Relaxed structures: Pt2S3

In Pt2S3, one Pt atom in 12 (3-fold site) was replaced by Co, Cu or Rh. All runs used one cell of 30 atoms, in which the atoms and the lattice relaxed.

Co substituting for Pt (3-fold site) in Pt2S3 (R-3m), 1 in 12, relaxed in r2SCAN+rVV10:
30
Lattice="-3.078 -5.331 -0.012 3.0777 -5.3308 0.0125 0.9607 -1.7754 16.3202" pbc="T T T"
S 2.049 -7.112 1.321
S -1.029 -5.327 1.309
S 2.042 -3.554 1.321
Pt -0.01 -7.108 2.53
Pt 3.068 -5.331 2.542
Pt -0.01 -3.554 2.539
S 1.004 -8.885 3.768
S -2.064 -7.102 3.755
S 1.014 -5.336 3.768
S -0.985 -5.215 6.345
S 2.093 -7.222 6.358
S 1.893 -3.553 6.357
Co -0.029 -3.553 7.232
Pt -0.029 -7.107 7.304
Pt 3.048 -5.33 7.316
Pt 1.054 -8.884 8.994
Pt 0.958 -5.275 8.993
Pt 0.958 -1.832 8.993
S -1.022 -8.884 10.038
S -1.088 -5.368 10.038
S 1.99 -7.069 10.05
S -0.05 -7.106 12.547
S -0.05 -3.553 12.543
S 3.027 -5.329 12.559
Pt 0.971 -8.883 13.777
Pt 0.97 -5.329 13.778
Pt 0.97 -1.776 13.777
S -1.085 -8.883 14.991
S 1.992 -7.106 15.003
S -1.087 -5.33 14.991

Co substituting for Pt (3-fold site) in Pt2S3 (R-3m), 1 in 12, relaxed in rVV10:
30
Lattice="-3.1362 -5.432 -0.0159 3.1361 -5.4319 0.0053 0.9701 -1.792 16.3708" pbc="T T T"
S 2.085 -7.242 1.266
S -1.051 -5.424 1.257
S 2.079 -3.617 1.27
Pt -0.011 -7.24 2.493
Pt 3.125 -5.429 2.505
Pt -0.012 -3.618 2.504
S 1.024 -9.051 3.748
S -2.104 -7.236 3.739
S 1.032 -5.435 3.752
S 2.128 -7.351 6.33
S -1.008 -5.302 6.321
S 1.922 -3.611 6.333
Co -0.034 -3.611 7.218
Pt -0.035 -7.233 7.297
Pt 3.102 -5.422 7.31
Pt 1.068 -9.044 9.03
Pt 0.973 -5.368 9.033
Pt 0.973 -1.857 9.037
S -1.049 -9.045 10.1
S 2.026 -7.199 10.113
S -1.11 -5.459 10.103
S -0.059 -7.226 12.605
S 3.076 -5.415 12.617
S -0.059 -3.605 12.606
Pt 0.982 -9.037 13.854
Pt 0.981 -5.415 13.858
Pt 0.981 -1.796 13.861
S -1.113 -9.038 15.086
S 2.023 -7.228 15.098
S -1.114 -5.418 15.089

Cu substituting for Pt (3-fold site) in Pt2S3 (R-3m), 1 in 12, relaxed in r2SCAN+rVV10:
30
Lattice="-3.0844 -5.3426 -0.0122 3.0846 -5.3427 0.012 0.9639 -1.7808 16.2861" pbc="T T T"
S 2.051 -7.123 1.31
S -1.033 -5.343 1.298
S 2.052 -3.562 1.31
Pt -0.01 -7.123 2.519
Pt 3.075 -5.343 2.531
Pt -0.01 -3.562 2.518
S 1.014 -8.904 3.749
S 1.013 -5.342 3.749
S 1.013 -1.782 3.749
S 2.051 -7.156 6.289
S -1.034 -5.31 6.277
S 1.994 -3.562 6.289
Pt -0.029 -7.124 7.286
Pt 3.056 -5.343 7.298
Cu -0.029 -3.562 7.297
Pt 1.036 -8.904 8.98
Pt 0.972 -5.306 8.98
Pt 0.971 -1.818 8.98
S -1.018 -8.904 10.032
S 1.992 -7.08 10.044
S -1.093 -5.386 10.032
S -0.049 -7.123 12.533
S 3.035 -5.343 12.545
S -0.049 -3.562 12.531
Pt 0.975 -8.904 13.759
Pt 0.973 -5.341 13.759
Pt 0.973 -1.782 13.759
S -1.085 -8.904 14.969
S 1.996 -7.122 14.981
S -1.088 -5.344 14.969

Cu substituting for Pt (3-fold site) in Pt2S3 (R-3m), 1 in 12, relaxed in rVV10:
30
Lattice="-3.1428 -5.4437 -0.0122 3.143 -5.4439 0.0128 0.9838 -1.8157 16.3623" pbc="T T T"
S -1.051 -9.073 1.262
S 2.09 -7.257 1.274
S -1.053 -5.445 1.261
Pt -0.01 -7.258 2.5
Pt 3.133 -5.444 2.513
Pt -0.01 -3.629 2.497
S 1.035 -9.073 3.751
S 1.032 -5.442 3.75
S 1.032 -1.816 3.75
S 2.087 -7.287 6.272
S -1.056 -5.416 6.26
S 2.039 -3.63 6.272
Pt -0.028 -7.259 7.296
Pt 3.115 -5.445 7.308
Cu -0.028 -3.63 7.297
Pt 1.055 -9.074 9.039
Pt 0.991 -5.408 9.039
Pt 0.991 -1.852 9.039
S -1.039 -9.073 10.112
S 2.032 -7.217 10.124
S -1.111 -5.486 10.112
S -0.049 -7.259 12.617
S 3.094 -5.445 12.629
S -0.049 -3.63 12.614
Pt 0.995 -9.074 13.865
Pt 0.993 -5.443 13.864
Pt 0.993 -1.817 13.864
S -1.105 -9.074 15.091
S 2.035 -7.258 15.104
S -1.107 -5.446 15.091

Rh substituting for Pt (3-fold site) in Pt2S3 (R-3m), 1 in 12, relaxed in r2SCAN+rVV10:
30
Lattice="-3.0888 -5.3498 -0.0119 3.0886 -5.3497 0.0127 0.9656 -1.7841 16.3366" pbc="T T T"
S 2.056 -7.137 1.31
S -1.033 -5.347 1.298
S 2.05 -3.567 1.31
Pt -0.01 -7.133 2.513
Pt 3.079 -5.35 2.525
Pt -0.01 -3.567 2.519
S 1.009 -8.917 3.742
S -2.071 -7.129 3.73
S 1.018 -5.355 3.742
S 2.046 -7.153 6.298
S -1.043 -5.33 6.285
S 2.011 -3.567 6.297
Rh -0.028 -3.567 7.199
Pt -0.029 -7.133 7.333
Pt 3.06 -5.35 7.345
Pt 1.032 -8.917 9.044
Pt 0.975 -5.318 9.043
Pt 0.975 -1.816 9.043
S -1.039 -8.917 10.066
S 2.005 -7.108 10.079
S -1.084 -5.376 10.066
S -0.049 -7.133 12.589
S 3.039 -5.35 12.602
S -0.049 -3.567 12.587
Pt 0.976 -8.917 13.815
Pt 0.975 -5.35 13.815
Pt 0.975 -1.784 13.814
S -1.087 -8.917 15.021
S 2 -7.133 15.033
S -1.09 -5.351 15.021

Rh substituting for Pt (3-fold site) in Pt2S3 (R-3m), 1 in 12, relaxed in rVV10:
30
Lattice="-3.1473 -5.4511 -0.013 3.1471 -5.4509 0.0111 0.9825 -1.8137 16.3969" pbc="T T T"
S -1.053 -5.448 1.25
S 2.095 -7.271 1.262
S 2.09 -3.634 1.262
Pt -0.01 -7.268 2.482
Pt 3.137 -5.451 2.495
Pt -0.01 -3.634 2.489
S 1.029 -9.085 3.732
S -2.11 -7.264 3.721
S 1.037 -5.456 3.733
S 2.087 -7.291 6.28
S -1.06 -5.424 6.268
S 2.043 -3.632 6.28
Rh -0.029 -3.632 7.208
Pt -0.03 -7.266 7.334
Pt 3.117 -5.449 7.346
Pt 1.046 -9.083 9.095
Pt 0.996 -5.421 9.096
Pt 0.995 -1.844 9.096
S -1.068 -9.084 10.141
S -1.101 -5.469 10.142
S 2.046 -7.247 10.154
S -0.052 -7.264 12.656
S 3.095 -5.447 12.669
S -0.052 -3.631 12.656
Pt 0.993 -9.082 13.903
Pt 0.992 -5.447 13.904
Pt 0.992 -1.814 13.905
S -1.11 -9.082 15.127
S 2.036 -7.265 15.139
S -1.111 -5.449 15.128
